Relaxed structures: Mo(110) on InTaO4(010) (wolframite structure)

The metal film is strained to fit the substrate, and the learned potential PET-MAD placed it. DFT then relaxed the substrate's upper half and the film's two nearest planes, with the rest of the film rigid.

The substrate's slab alone (12 In, 48 O and 12 Ta atoms), relaxed in r2SCAN+rVV10:
72
Lattice="-5.1548 0 0 0.3284 -14.4893 0 0 0 29.9624" pbc="T T F"
O -1.965 -13.233 5.5
O -0.061 -10.913 5.501
O -2.074 -8.403 5.5
O -0.171 -6.083 5.501
O -2.184 -3.574 5.5
O -0.28 -1.253 5.501
In -3.645 -9.658 6.025
In -3.754 -4.828 6.025
In -3.864 0.001 6.025
Ta -1.013 -12.073 6.626
Ta -1.123 -7.243 6.626
Ta -1.232 -2.413 6.626
O -4.584 -13.135 7.151
O -2.598 -11.011 7.151
O -4.694 -8.306 7.151
O -2.707 -6.182 7.151
O -4.803 -3.476 7.151
O -2.816 -1.352 7.151
O -1.972 -13.117 8.292
O -0.057 -11.031 8.292
O -2.081 -8.287 8.292
O -0.166 -6.201 8.292
O -2.19 -3.458 8.292
O -0.276 -1.371 8.292
Ta -3.592 -12.075 8.741
Ta -3.701 -7.245 8.741
Ta -3.811 -2.415 8.741
In -1.07 -9.66 9.555
In -1.179 -4.83 9.555
In -1.289 0 9.555
O -4.344 -13.327 9.925
O -2.841 -10.822 9.925
O -4.453 -8.497 9.925
O -2.951 -5.992 9.925
O -4.563 -3.668 9.925
O -3.06 -1.162 9.925
O -1.767 -13.326 11.269
O -0.263 -10.824 11.269
O -1.877 -8.496 11.269
O -0.372 -5.994 11.269
O -1.986 -3.667 11.269
O -0.482 -1.164 11.269
In -3.647 -9.66 11.653
In -3.757 -4.83 11.653
In -3.866 -0.001 11.653
Ta -1.015 -12.075 12.454
Ta -1.124 -7.245 12.454
Ta -1.234 -2.415 12.454
O -4.552 -13.118 12.91
O -2.632 -11.032 12.911
O -4.662 -8.288 12.91
O -2.742 -6.202 12.911
O -4.771 -3.458 12.91
O -2.851 -1.372 12.911
O -2.01 -13.138 14.045
O -0.02 -11.012 14.045
O -2.119 -8.308 14.045
O -0.129 -6.182 14.045
O -2.229 -3.479 14.045
O -0.239 -1.352 14.045
Ta -3.592 -12.075 14.574
Ta -3.702 -7.245 14.574
Ta -3.811 -2.416 14.574
In -1.07 -9.66 15.172
In -1.179 -4.83 15.172
In -1.289 -0.001 15.172
O -4.545 -13.234 15.699
O -2.64 -10.916 15.699
O -4.654 -8.405 15.699
O -2.749 -6.086 15.699
O -4.764 -3.575 15.699
O -2.859 -1.256 15.699

The strained film alone (44 Mo atoms), relaxed in r2SCAN+rVV10:
44
Lattice="-5.1548 0 0 0.3284 -14.4893 0 0 0 29.9624" pbc="T T F"
Mo -0.04 -14.123 18.015
Mo -2.882 -12.805 18.015
Mo -0.568 -11.488 18.015
Mo -3.41 -10.171 18.015
Mo -1.097 -8.854 18.015
Mo -3.938 -7.536 18.015
Mo -1.625 -6.219 18.015
Mo -4.466 -4.902 18.015
Mo -2.153 -3.585 18.015
Mo -4.995 -2.268 18.015
Mo -2.682 -0.951 18.015
Mo -1.461 -13.464 20.189
Mo -4.303 -12.147 20.189
Mo -1.99 -10.829 20.189
Mo -4.831 -9.512 20.189
Mo -2.518 -8.195 20.189
Mo -0.205 -6.878 20.189
Mo -3.046 -5.561 20.189
Mo -0.733 -4.243 20.189
Mo -3.575 -2.926 20.189
Mo -1.261 -1.609 20.189
Mo -4.103 -0.292 20.189
Mo -0.04 -14.121 22.439
Mo -2.882 -12.804 22.439
Mo -0.569 -11.487 22.439
Mo -3.41 -10.169 22.439
Mo -1.097 -8.852 22.439
Mo -3.939 -7.535 22.439
Mo -1.625 -6.218 22.439
Mo -4.467 -4.901 22.439
Mo -2.154 -3.583 22.439
Mo -4.995 -2.266 22.439
Mo -2.682 -0.949 22.439
Mo -1.461 -13.462 24.661
Mo -4.303 -12.145 24.661
Mo -1.99 -10.828 24.661
Mo -4.831 -9.511 24.661
Mo -2.518 -8.194 24.661
Mo -0.205 -6.876 24.661
Mo -3.046 -5.559 24.661
Mo -0.733 -4.242 24.661
Mo -3.575 -2.925 24.661
Mo -1.261 -1.608 24.661
Mo -4.103 -0.29 24.661
